Relaxed structures: amorphous SiO2/HfO2 with an oxide layer of 50% Nd and 50% Ta

Each slab has the added oxide between SiO2 below and HfO2 above. Learned potentials melted, quenched and relaxed it. DFT then relaxed only its middle, for up to 12 steps.

A slab (Hf24Nd4O112Si24Ta4), relaxed in r2SCAN:
168
Lattice="10.5 0 0 0 10.5 0 0 0 30" pbc="T T F"
O 7.487 4.775 5.404
O 4.785 4.361 5.513
O 6.222 2.207 5.676
O 9.976 4.324 5.837
O 2.153 3.563 5.873
O 9.567 6.902 5.869
Si 6.265 3.812 5.962
O 1.538 8.068 6.089
O 0.274 1.742 6.162
Si 8.825 5.439 6.166
O 6.051 10.086 6.236
O 8.296 1.01 6.329
O 9.984 9.557 6.258
Si 0.625 3.317 6.407
Si 3.409 4.463 6.396
O 2.889 5.972 6.418
O 4.306 8.141 6.493
Si 10.488 8.053 6.607
Si 6.728 1.001 6.66
Si 9.77 0.587 6.75
Si 2.859 7.511 6.857
Si 5.507 8.925 7.239
O 6.395 3.799 7.582
O 8.242 5.737 7.653
O 6.797 7.999 7.677
O 3.838 4.085 7.93
O 0.604 3.731 7.961
O 6.477 1.127 8.287
O 0.049 7.833 8.258
O 9.853 0.628 8.357
O 2.609 7.785 8.441
Si 7.15 6.618 8.47
Si 5.287 4.387 8.592
O 4.895 9.647 8.557
O 5.663 5.964 8.658
Si 1.262 8.114 9.263
Si 5.858 0.142 9.417
O 1.412 1.738 9.501
Si 1.064 3.34 9.472
Si 0.28 0.575 9.689
O 1.031 9.628 9.841
O 7.805 6.761 9.941
O 2.312 4.224 9.976
O 5.011 3.941 10.136
O 7.028 9.879 10.275
O 1.26 6.941 10.357
O 4.889 0.912 10.463
O 10.345 3.549 10.558
O 9.871 1.035 10.984
Si 3.592 3.986 10.952
Si 8.134 6.784 11.511
O 3.293 2.628 11.73
Si 10.075 2.479 11.774
Si 0.698 6.917 11.848
O 9.641 7.249 11.811
Si 4.467 0.315 11.914
Si 6.858 9.453 11.868
O 5.227 9.4 12.03
O 3.59 5.174 12.101
O 7.205 7.899 12.204
O 2.887 0.016 12.253
O 7.903 5.397 12.282
O 1.014 5.537 12.635
O 1.466 8.122 12.574
O 0.828 2.255 12.741
O 8.92 3.052 12.806
O 7.54 10.445 12.898
O 4.787 1.277 13.173
Ta 2.59 1.802 13.34
Si 2.471 5.198 13.302
Si 8.169 4.377 13.512
Ta 2.33 9.157 13.865
O 2.464 3.748 14.024
O 6.818 3.799 14.092
O 1.382 0.262 14.212
Nd 6.763 1.55 14.326
O 2.825 6.402 14.342
O 4.039 8.887 14.479
O 8.888 5.178 14.807
O 3.159 1.733 15.131
Nd 5.092 6.927 15.077
O 1.306 8.494 15.327
O 4.574 4.698 15.681
Nd 10.22 10.251 15.936
O 1.252 4.867 15.985
O 8.077 0.61 16.091
Hf 2.154 3.12 16.134
Hf 1.78 6.696 16.228
O 5.992 2.129 16.539
O 7.227 7.343 16.463
O 0.678 1.872 16.73
Ta 8.717 5.808 16.652
O 10.284 7.091 16.797
O 3.659 7.16 16.793
O 7.175 4.69 17.02
Ta 5.412 3.896 17.077
O 3.511 3.008 17.584
Hf 7.158 1.039 17.857
O 9.658 4.916 17.984
Si 7.191 7.919 18.039
O 10.087 10.078 18.195
O 7.588 9.498 18.254
O 4.878 5.265 18.419
O 1.929 5.706 18.521
O 5.332 0.255 18.58
O 8.457 7.024 18.571
O 5.671 7.85 18.629
O 1.832 8.12 18.57
O 2.169 0.584 18.743
Hf 0.226 1.421 18.692
O 8.725 1.987 18.703
Hf 3.692 7.025 18.828
Hf 0.13 6.916 18.933
O 5.898 2.872 19.025
Hf 3.918 1.595 19.108
O 0.642 3.095 19.724
Nd 8.837 4.011 19.956
Hf 1.888 9.558 20.11
Hf 5.304 4.421 20.216
Hf 1.95 4.469 20.184
O 3.73 8.52 20.195
Hf 5.655 9.449 20.212
Hf 8.831 9.593 20.18
O 3.555 3.192 20.321
O 0.012 8.37 20.31
O 0.149 0.441 20.607
O 7.208 0.451 20.585
O 7.047 5.275 20.591
O 0.196 5.633 20.563
O 3.673 5.787 20.611
O 7.305 8.392 20.597
O 3.723 0.433 20.722
O 1.911 4.503 22.29
O 5.414 4.5 22.288
O 8.909 4.502 22.287
O 1.916 9.753 22.294
O 5.409 9.751 22.288
O 8.91 9.751 22.291
O 1.911 1.78 22.486
O 5.409 1.779 22.487
O 8.911 1.778 22.484
O 1.912 7.031 22.484
O 5.412 7.028 22.482
O 8.912 7.03 22.485
Hf 0.161 0.667 22.775
Hf 3.66 0.665 22.776
Hf 7.159 0.666 22.772
Hf 0.161 5.918 22.772
Hf 3.661 5.916 22.771
Hf 7.16 5.916 22.771
Hf 1.911 3.253 23.875
Hf 5.411 3.253 23.875
Hf 8.91 3.254 23.872
Hf 1.913 8.502 23.877
Hf 5.412 8.503 23.872
Hf 8.912 8.503 23.875
O 0.158 4.55 24.246
O 3.662 4.548 24.246
O 7.161 4.55 24.249
O 7.158 9.799 24.247
O 0.16 2.108 24.299
O 3.659 2.107 24.301
O 7.161 2.108 24.297
O 0.162 7.357 24.299
O 3.663 7.355 24.297
O 7.162 7.357 24.297
O 0.16 9.799 24.25
O 3.664 9.798 24.252

A slab (Hf24Nd4O112Si24Ta4), relaxed in r2SCAN:
168
Lattice="10.5 0 0 0 10.5 0 0 0 30" pbc="T T F"
O 8.751 1.072 5.443
O 0.899 1.515 5.56
O 9.747 3.645 5.651
O 7.981 8.925 5.721
O 6.188 0.344 5.921
O 9.071 6.394 5.927
O 3.649 1.097 5.975
Si 9.928 2.061 6.031
Si 7.746 10.481 6.16
O 7.373 4.471 6.3
Si 8.949 4.845 6.432
Si 2.13 1.106 6.559
Si 8.864 7.868 6.602
O 10.311 8.581 6.681
Si 5.07 1.144 6.773
O 5.533 2.681 6.94
O 1.906 10.106 7.135
Si 6.373 3.944 7.45
O 9.815 1.931 7.66
O 2.064 2.247 7.692
O 8.029 0.079 7.766
O 5.334 5.141 7.791
Si 0.784 9.171 7.818
O 9.45 4.824 7.989
O 8.181 7.773 8.087
O 4.922 0.519 8.273
O 1.421 7.861 8.504
Si 9.256 0.728 8.599
O 7.304 3.575 8.744
O 10.433 10.126 8.831
O 3.167 4.187 8.94
Si 4.35 5.271 9.06
O 3.718 6.763 9.139
Si 2.384 2.801 9.155
Si 8.442 4.625 9.26
Si 2.143 7.002 9.642
Si 7.987 7.509 9.62
O 7.633 5.942 9.713
Si 4.356 0.617 9.81
O 1.223 5.682 9.926
O 3.406 1.915 9.986
O 1.043 3.024 9.979
O 3.264 9.92 10.071
O 9.004 1.09 10.179
O 9.363 7.899 10.323
O 6.881 8.458 10.309
O 9.408 4.291 10.502
O 5.074 5.014 10.517
Si 0.523 4.398 10.61
O 5.384 0.653 11.023
O 2.096 7.845 11.04
O 4.544 8.06 11.34
Si 3.22 8.98 11.379
Si 9.573 0.625 11.649
Si 6.08 8.12 11.667
O 10.439 9.72 11.736
Si 9.795 8.219 11.833
Si 5.388 5.397 12.081
O 0.86 4.359 12.22
O 6.481 6.642 12.164
O 10.46 6.821 12.214
O 10.486 1.769 12.343
O 8.281 0.367 12.615
O 6.251 4.171 12.777
O 6.257 9.232 12.871
O 3.177 9.517 12.898
O 4.124 5.798 12.965
O 8.659 8.329 12.999
Si 0.109 5.522 13.128
Nd 5.074 1.034 13.217
O 2.982 2.032 13.411
O 9.175 4.849 13.545
Si 7.757 9.579 13.478
Ta 1.22 2.277 13.743
O 1.237 6.102 14.129
Ta 7.559 3.959 14.205
Nd 3.24 7.425 14.217
O 7.088 2.172 14.28
O 0.983 3.707 14.929
O 0.707 0.977 14.96
O 7.534 9.868 15.009
O 6.7 5.198 15.395
O 4.943 0.62 15.67
O 3.418 5.037 15.689
O 5.069 7.283 15.8
O 8.568 3.507 15.915
Ta 1.228 5.358 16.009
Nd 8.4 1.097 16.237
O 9.945 5.934 16.15
O 2.041 7.043 16.328
Ta 4.971 5.534 16.498
O 2.827 9.371 16.624
O 10.024 9.747 16.613
Si 4.327 1.706 16.678
O 5.093 3.152 16.747
Hf 1.35 0.163 16.766
O 2.711 1.866 16.794
Hf 8.351 5.173 17.032
Nd 5.525 9.178 17.297
O 1.372 4.621 17.741
O 7.674 9.963 17.823
O 6.419 4.975 17.954
O 7.904 7.119 17.986
O 4.111 6.404 18.066
Hf 9.355 8.584 18.11
O 4.702 1.113 18.194
O 0.525 1.548 18.175
Hf 2.318 7.902 18.165
O 7.457 1.982 18.31
O 0.371 7.176 18.422
Hf 2.007 2.944 18.708
O 1.137 9.569 18.652
Hf 5.832 3.039 18.798
O 9.033 4.8 18.866
O 3.749 9.035 19.041
O 3.832 3.763 19.124
Hf 7.61 0.471 19.737
Hf 0.338 5.65 19.801
O 9.275 9.648 19.802
O 6.04 9.71 19.797
Hf 0.373 0.481 19.945
Hf 7.445 5.895 19.872
Hf 4.314 0.151 20
Hf 4.234 5.596 19.969
O 1.103 3.863 20.103
O 2.338 6.609 20.142
O 2.354 1.335 20.219
O 6.044 4.398 20.287
O 9.287 1.609 20.441
O 5.807 1.681 20.417
O 5.754 6.92 20.364
O 9.223 6.765 20.484
O 4.04 0.425 22.048
O 7.544 0.424 22.049
O 0.539 0.43 22.05
O 0.547 5.681 22.055
O 4.039 5.673 22.053
O 7.54 5.675 22.051
O 0.542 2.958 22.241
O 4.042 2.951 22.245
O 7.544 2.951 22.244
O 0.544 8.206 22.244
O 4.042 8.2 22.247
O 7.543 8.201 22.245
Hf 2.29 1.84 22.531
Hf 5.791 1.838 22.532
Hf 9.294 1.838 22.534
Hf 2.292 7.088 22.539
Hf 5.792 7.087 22.536
Hf 9.294 7.089 22.535
Hf 0.543 4.424 23.636
Hf 4.041 4.422 23.636
Hf 7.543 4.422 23.634
Hf 0.543 9.676 23.634
Hf 4.043 9.674 23.633
Hf 7.544 9.674 23.634
O 2.291 0.468 24.003
O 5.792 0.466 24.005
O 9.29 0.467 24.009
O 2.292 5.717 24.015
O 5.79 5.715 24.009
O 9.29 5.716 24.006
O 2.29 3.274 24.06
O 5.793 3.274 24.059
O 9.294 3.275 24.062
O 2.292 8.528 24.063
O 5.793 8.525 24.059
O 9.294 8.525 24.062

A slab (Hf24Nd4O112Si24Ta4), relaxed in r2SCAN:
168
Lattice="10.5 0 0 0 10.5 0 0 0 30" pbc="T T F"
O 8.5 3.417 5.043
O 6.526 1.433 5.561
Si 7.221 2.867 5.963
O 3.839 0.305 6.131
O 5.876 3.805 6.175
Si 9.366 3.855 6.432
Si 5.399 0.698 6.527
O 9.153 5.465 6.585
O 0.466 3.497 6.652
O 6.089 9.77 6.795
O 1.533 9.385 6.982
Si 2.679 0.043 7.279
O 8.234 2.994 7.315
O 3.312 3.668 7.276
O 7.688 7.738 7.373
O 1.906 1.447 7.511
Si 4.943 3.433 7.486
Si 1.785 3.06 7.577
O 5.182 1.82 7.718
Si 8.811 6.591 7.706
O 10.291 7.312 7.898
Si 6.584 8.789 7.963
Si 1.046 8.331 8.161
O 2.461 7.602 8.604
O 5.242 8.067 8.585
O 3.459 9.999 8.625
O 5.672 4.279 8.666
O 8.081 5.749 8.903
O 7.314 9.8 9.011
O 1.367 3.552 9.074
Si 3.756 8.474 9.156
O 0.505 9.265 9.375
Si 6.722 5.122 9.589
O 5.659 6.036 10.387
Si 7.079 9.694 10.59
Si 1.49 3.569 10.68
O 4.127 8.128 10.705
O 7.417 4.336 10.819
O 6.947 8.133 10.944
O 0.769 7.177 10.957
Si 0.784 8.823 10.968
O 2.558 2.416 11.113
O 5.707 10.344 11.188
O 8.219 0.03 11.348
Si 5.518 7.364 11.275
O 0.05 3.179 11.398
O 1.957 4.963 11.359
O 2.099 9.49 11.525
O 6.179 2.355 11.671
O 10.119 9.04 12.123
Si 6.881 3.718 12.191
Si 1.161 6.167 12.165
Si 5.693 0.992 12.312
Si 2.924 1.99 12.614
Si 9.922 3.84 12.741
Si 8.943 9.947 12.67
O 4.129 0.913 12.755
O 10.326 5.387 12.779
O 5.221 7.362 12.821
O 8.326 3.515 12.999
Nd 3.514 8.79 13.185
O 1.721 1.177 13.296
O 5.876 4.339 13.257
O 9.516 0.774 13.433
O 1.912 6.95 13.368
O 3.327 3.292 13.455
O 7.905 9.158 13.649
O 6.544 0.792 13.685
Si 0.372 1.403 14.069
O 10.482 3.014 14.079
Si 6.847 9.944 14.639
Ta 4.57 3.967 14.751
O 5.464 9.333 15.144
O 9.534 6.741 15.229
O 4.651 5.742 15.319
Nd 8.235 2.434 15.352
O 2.848 9.234 15.371
O 0.391 0.826 15.537
O 5.969 2.997 15.57
O 7.803 0.078 15.819
Nd 1.167 7.48 15.751
O 3.399 3.388 16.198
O 6.931 6.748 16.338
O 1.662 5.438 16.512
O 8.998 4.347 16.641
Si 5.395 6.323 16.66
Ta 8.723 6.268 16.79
Hf 4.144 9.453 16.909
O 4.513 7.542 17.162
O 5.737 0.262 17.429
Hf 1.026 0.438 17.397
O 1.54 8.999 17.549
O 8.168 2.005 17.591
O 0.59 2.535 17.558
Nd 5.017 2.491 17.69
Ta 1.721 4.026 17.656
O 10.061 7.299 17.7
O 5.459 5.137 17.785
Ta 7.693 0.048 17.867
O 3.09 0.784 17.867
O 9.653 10.2 17.923
O 7.569 8.808 18.581
Hf 8.961 3.67 18.691
O 8.089 5.539 18.699
O 3.197 3.634 18.773
O 0.416 4.688 18.962
O 3.932 9.123 19.104
Hf 0.202 8.561 19.191
O 6.952 3.385 19.27
O 0.991 0.142 19.514
O 7.246 0.532 19.736
Hf 6.188 5.479 19.668
Hf 3.268 0.414 19.988
O 1.7 7.347 20.009
O 4.12 5.796 20.133
O 4.819 1.869 20.174
O 9.186 2.25 20.269
O 6.177 7.298 20.362
O 9.553 7.434 20.375
Hf 3.704 7.808 20.561
Hf 7.34 8.958 20.593
Hf 3.602 3.733 20.73
O 2.135 1.958 20.812
Hf 6.869 2.196 20.796
Hf 0.223 5.834 20.762
Hf 0.17 1.209 21.017
O 5.662 4.11 21.205
O 9.2 4.675 21.177
O 2.504 9.553 21.237
O 5.574 9.663 21.237
O 9.267 10.011 21.176
O 1.954 4.673 21.271
O 0.368 3.013 22.813
O 3.865 3.006 22.815
O 7.362 3.009 22.818
O 0.366 8.263 22.814
O 3.867 8.257 22.806
O 7.366 8.261 22.81
O 0.368 0.289 23
O 3.868 0.284 23.008
O 7.368 0.288 23.003
O 0.365 5.54 23.011
O 3.866 5.531 23.002
O 7.368 5.536 23.005
Hf 2.113 4.421 23.297
Hf 5.616 4.417 23.296
Hf 9.117 4.423 23.299
Hf 2.117 9.671 23.292
Hf 5.618 9.671 23.292
Hf 9.118 9.672 23.293
Hf 0.368 1.756 24.395
Hf 3.867 1.754 24.399
Hf 7.368 1.754 24.398
Hf 0.367 7.01 24.399
Hf 3.868 7.005 24.39
Hf 7.367 7.007 24.393
O 2.115 0.606 24.821
O 5.62 0.608 24.82
O 9.118 0.606 24.821
O 2.113 3.048 24.771
O 5.612 3.05 24.775
O 9.119 3.048 24.769
O 2.119 5.859 24.822
O 5.617 5.858 24.816
O 9.114 5.86 24.827
O 2.119 8.3 24.765
O 5.616 8.299 24.764
O 9.116 8.302 24.767

A slab (Hf24Nd4O112Si24Ta4), relaxed in r2SCAN:
168
Lattice="10.5 0 0 0 10.5 0 0 0 30" pbc="T T F"
O 1.021 2.878 5.52
O 8.848 3.365 5.5
O 8.934 8.699 5.647
O 9.662 0.844 5.65
O 3.728 3.622 5.685
O 1.872 5.429 5.706
O 8.555 5.945 5.729
O 5.6 1.878 5.988
Si 10.038 2.383 6.04
O 6.349 4.383 5.981
Si 2.183 3.877 6.115
Si 7.954 4.515 6.246
O 3.03 7.819 6.334
Si 5.149 3.364 6.433
Si 9.135 7.288 6.449
Si 8.817 10.15 6.382
O 4.617 9.996 6.502
O 7.244 10.468 6.499
O 0.26 7.228 6.626
Si 1.817 6.752 6.662
Si 5.798 0.552 6.878
Si 4.233 8.568 7.169
O 5.679 7.827 7.364
O 10.024 2.492 7.667
O 2.139 3.711 7.736
O 8.223 7.359 7.807
O 8.171 4.303 7.861
O 9.385 9.998 7.883
O 4.959 3.397 8.061
O 2.187 6.271 8.173
O 5.723 0.973 8.46
Si 6.803 7.678 8.533
Si 9.48 3.697 8.609
O 0.044 4.913 8.712
O 3.749 8.803 8.683
O 1.15 9.013 8.68
Si 1.66 4.864 8.768
Si 5.247 2.304 9.223
O 6.896 9.183 9.186
Si 10.202 9.527 9.164
Si 2.466 8.804 9.629
O 6.552 6.675 9.75
O 0.164 0.381 10.059
O 3.921 2.032 10.1
O 9.049 3.083 10.053
O 6.429 2.772 10.21
O 9.22 8.802 10.207
O 2.121 4.57 10.295
Si 7.759 9.532 10.519
O 2.661 10.159 10.49
O 1.999 7.708 10.728
O 7.883 0.634 10.827
Si 7.83 2.302 10.906
Si 1.297 0.197 11.19
Si 6.419 7.117 11.333
O 4.827 7.336 11.544
Si 3.535 1.85 11.66
O 7.146 8.557 11.661
O 1.9 1.54 11.876
Si 2.338 4.442 11.921
O 7.128 5.917 12.134
O 7.882 2.992 12.344
O 3.562 3.372 12.274
Si 1.415 8.05 12.265
O 0.823 9.593 12.273
O 4.565 0.946 12.485
Nd 9.43 5.219 12.529
O 3.002 5.745 12.531
O 0.288 6.998 12.636
O 0.981 4.013 12.689
Si 3.93 7.022 12.869
O 2.8 8.155 13.162
Nd 6.259 4.293 13.582
O 4.998 6.671 13.995
O 6.474 10.324 14.044
Ta 4.681 0.525 14.419
Nd 1.013 2.211 14.41
O 2.865 0.901 14.537
O 9.548 1.262 14.472
O 8.359 4.857 14.457
Hf 8.181 0.01 15.01
O 5.244 2.138 15.193
O 9.262 8.875 15.351
O 5.513 4.762 15.648
O 4.405 9.463 15.686
O 1.412 9.553 16.015
O 0.17 3.708 16.149
O 10.411 6.496 16.196
Nd 5.274 7.001 16.22
O 2.674 3.264 16.334
Hf 8.956 4.934 16.391
O 2.944 7.225 16.498
Ta 0.04 8.272 16.564
Hf 4.623 3.44 16.701
O 7.484 0.059 16.808
O 7.484 6.296 17.027
Ta 3.025 9.351 17.039
O 7.879 3.271 17.059
Si 1.336 3.444 17.279
O 3.598 0.385 18.009
O 4.299 5.193 18.043
O 1.039 2.104 18.084
O 1.532 4.768 18.234
O 1.475 8.341 18.187
O 9.459 8.55 18.169
O 5.502 2.655 18.295
O 4.135 8.185 18.297
O 9.346 5.078 18.439
Hf 2.602 6.536 18.436
O 9.049 1.298 18.554
Hf 7.964 10.018 18.661
Ta 7.618 2.639 18.776
O 6.793 8.395 18.93
Hf 7.756 6.361 19.043
O 6.939 4.412 19.383
O 6.639 0.918 19.49
Hf 4.613 1.225 19.678
Hf 0.159 1.55 19.885
Hf 5.023 4.772 19.945
Hf 0.118 4.901 20.003
O 1.16 6.648 19.979
Hf 5.111 8.158 20.037
Hf 0.175 8.555 19.997
O 1.097 10.269 20.066
O 8.9 3.031 20.303
O 3.746 6.503 20.293
O 6.202 6.452 20.332
O 4.005 3.03 20.406
O 1.037 3.212 20.44
O 9.134 6.655 20.45
O 9.017 9.846 20.414
O 4.162 9.954 20.464
O 4.983 1.307 22.087
O 10.23 1.305 22.068
O 4.981 4.806 22.087
O 10.23 4.8 22.072
O 4.983 8.302 22.086
O 10.23 8.305 22.07
O 2.454 1.304 22.274
O 7.701 1.301 22.271
O 2.456 4.8 22.277
O 7.701 4.802 22.265
O 2.457 8.305 22.276
O 7.702 8.301 22.262
Hf 8.819 3.052 22.55
Hf 8.821 6.551 22.549
Hf 8.819 10.051 22.549
Hf 3.572 3.051 22.573
Hf 3.573 6.553 22.57
Hf 3.571 10.054 22.569
Hf 0.978 1.301 23.658
Hf 6.237 1.3 23.669
Hf 0.982 4.799 23.66
Hf 6.238 4.801 23.666
Hf 0.982 8.302 23.657
Hf 6.239 8.299 23.664
O 4.943 3.055 24.046
O 10.188 3.051 24.024
O 4.942 6.553 24.046
O 10.189 6.552 24.024
O 4.942 10.054 24.041
O 10.186 10.057 24.023
O 2.13 3.049 24.094
O 7.386 3.052 24.082
O 2.128 6.552 24.086
O 7.386 6.551 24.08
O 7.385 10.046 24.083
O 2.127 10.052 24.09

A slab (Hf24Nd4O112Si24Ta4), relaxed in r2SCAN:
168
Lattice="10.5 0 0 0 10.5 0 0 0 30" pbc="T T F"
O 0.058 4.29 5.39
O 0.013 8.662 5.382
O 9.067 2.102 5.498
O 8.322 10.027 5.46
O 1.52 6.485 5.632
O 8.272 7.332 5.655
O 2.578 8.879 5.721
O 6.614 1.457 5.779
O 2.605 4.09 5.755
O 8.034 4.657 5.852
Si 9.034 8.709 6.031
Si 8.101 0.973 6.134
Si 9.26 3.594 6.059
Si 1.323 4.971 6.129
Si 1.286 8.006 6.11
O 4.821 10.1 6.145
O 4.25 2.17 6.239
O 4.728 7.453 6.276
Si 5.319 1.043 6.635
O 4.949 4.838 6.577
Si 3.943 8.838 6.572
Si 3.852 3.66 6.667
Si 8.076 6.075 6.659
Si 5.199 6.271 7.282
O 6.773 6.34 7.543
O 9.481 3.463 7.676
O 9.29 6.03 7.74
O 1.049 8.034 7.723
O 9.126 8.83 7.656
O 8.233 0.871 7.757
O 1.112 4.947 7.757
O 5.707 0.946 8.225
O 3.523 3.583 8.227
O 3.565 8.89 8.151
Si 10.117 4.784 8.38
O 4.507 6.543 8.729
Si 10.39 8.672 8.658
Si 7.152 0.854 8.976
O 1.491 1.993 9.004
O 0.347 10.079 9.254
Si 4.057 7.956 9.409
Si 2.719 3.003 9.507
O 9.92 7.609 9.764
O 7.32 9.991 9.806
O 10.038 4.744 9.948
Si 0.684 0.963 10.034
O 7.287 2.041 10.04
O 2.175 4.339 10.309
O 5.381 8.373 10.267
O 9.801 1.733 10.357
O 2.771 7.917 10.433
O 3.654 2.3 10.662
Si 6.672 9.085 10.953
Si 8.457 2.045 11.173
Si 9.492 7.646 11.296
O 1.427 0.636 11.399
Si 9.65 4.667 11.493
O 7.999 8.255 11.499
O 8.46 3.624 11.689
Si 1.979 7.805 11.834
Si 1.943 4.628 11.87
O 9.311 6.178 11.944
O 0.37 8.274 11.96
Si 4.033 2.594 12.241
O 0.45 4.158 12.325
O 1.942 6.214 12.266
O 6.089 9.825 12.274
O 5.538 3.02 12.442
O 8.228 1.27 12.534
O 3.061 3.883 12.742
O 2.589 8.493 13.143
O 3.606 1.554 13.417
Nd 1.749 0.235 13.541
O 7.622 5.033 13.665
O 6.183 7.721 13.831
Si 6.33 9.357 13.807
Nd 7.164 2.818 13.871
O 7.91 9.539 14.227
Ta 7.662 6.63 14.425
O 1.053 2.078 14.764
Nd 1.526 7.083 14.797
O 9.412 7.192 14.766
O 5.382 10.127 14.847
O 0.542 9.217 15.055
O 3.307 5.474 15.243
Nd 3.208 3.131 15.434
Ta 9.238 9.429 15.579
O 5.751 3.655 15.752
O 9.333 0.718 16.027
O 8.548 3.452 16.021
O 6.869 6.123 16.04
O 3.163 8.012 16.114
Hf 10.379 2.506 16.213
O 2.833 0.485 16.541
O 1.169 4.108 16.47
Hf 4.419 6.427 16.541
Hf 4.394 9.683 16.547
O 5.589 8.084 16.93
O 8.356 8.547 16.936
Ta 7.06 4.141 17.065
O 3.502 3.196 17.862
O 0.747 1.867 17.974
Hf 7.151 7.239 18.03
O 5.14 0.201 18.111
O 5.643 5.509 18.058
O 8.242 5.472 18.078
O 6.718 2.77 18.205
O 3.183 6.16 18.177
O 0.799 9.075 18.262
Hf 2.079 0.329 18.425
Hf 1.741 4.279 18.398
O 0.721 6.161 18.515
O 3.289 9.074 18.697
O 8.972 0.401 19.047
Ta 1.903 7.598 19.039
Hf 4.981 2.206 19.174
O 10.415 3.876 19.306
O 8.647 7.669 19.354
O 5.765 7.692 19.574
O 3.225 1.219 19.826
Hf 10.032 1.902 19.8
Hf 9.755 9.287 19.794
Hf 4.523 5.685 19.874
Hf 9.417 5.752 19.898
Hf 5 9.589 19.949
O 0.798 0.284 20.242
O 2.681 4.532 20.244
O 5.251 3.868 20.263
O 6.022 0.789 20.373
O 7.993 4.545 20.54
O 0.672 7.844 20.492
O 3.05 7.136 20.58
O 8.75 1.849 21.337
O 0.787 2.386 21.497
O 3.723 9.834 21.524
O 0.413 5.513 21.582
O 8.763 6.686 21.705
O 5.346 5.9 21.822
O 8.935 9.516 21.761
O 6.25 9.274 21.903
Hf 2.139 0.723 22.103
Hf 1.853 4.069 22.067
Hf 6.838 4.381 22.088
Hf 7.279 0.62 22.17
O 6.143 2.459 22.243
Hf 1.745 7.33 22.325
O 1.287 9.299 22.439
O 3.166 2.619 22.594
Hf 7.417 7.803 22.85
Hf 9.837 2.305 23.013
O 8.471 3.8 23.135
O 2.781 5.525 23.073
Hf 9.626 5.612 23.23
Hf 4.625 9.44 23.306
O 7.348 5.876 23.537
O 3.329 7.853 23.532
Hf 10.01 9.583 23.472
O 0.658 0.855 23.623
Hf 4.635 6.113 23.637
O 8.659 0.761 23.678
Hf 4.752 2.21 23.676
O 0.433 3.993 23.656
O 0.209 7.272 23.716
O 3.43 0.502 23.836
O 5.943 0.52 23.796
O 5.714 7.826 24.069
O 5.083 4.16 24.151
O 8.476 8.561 24.243
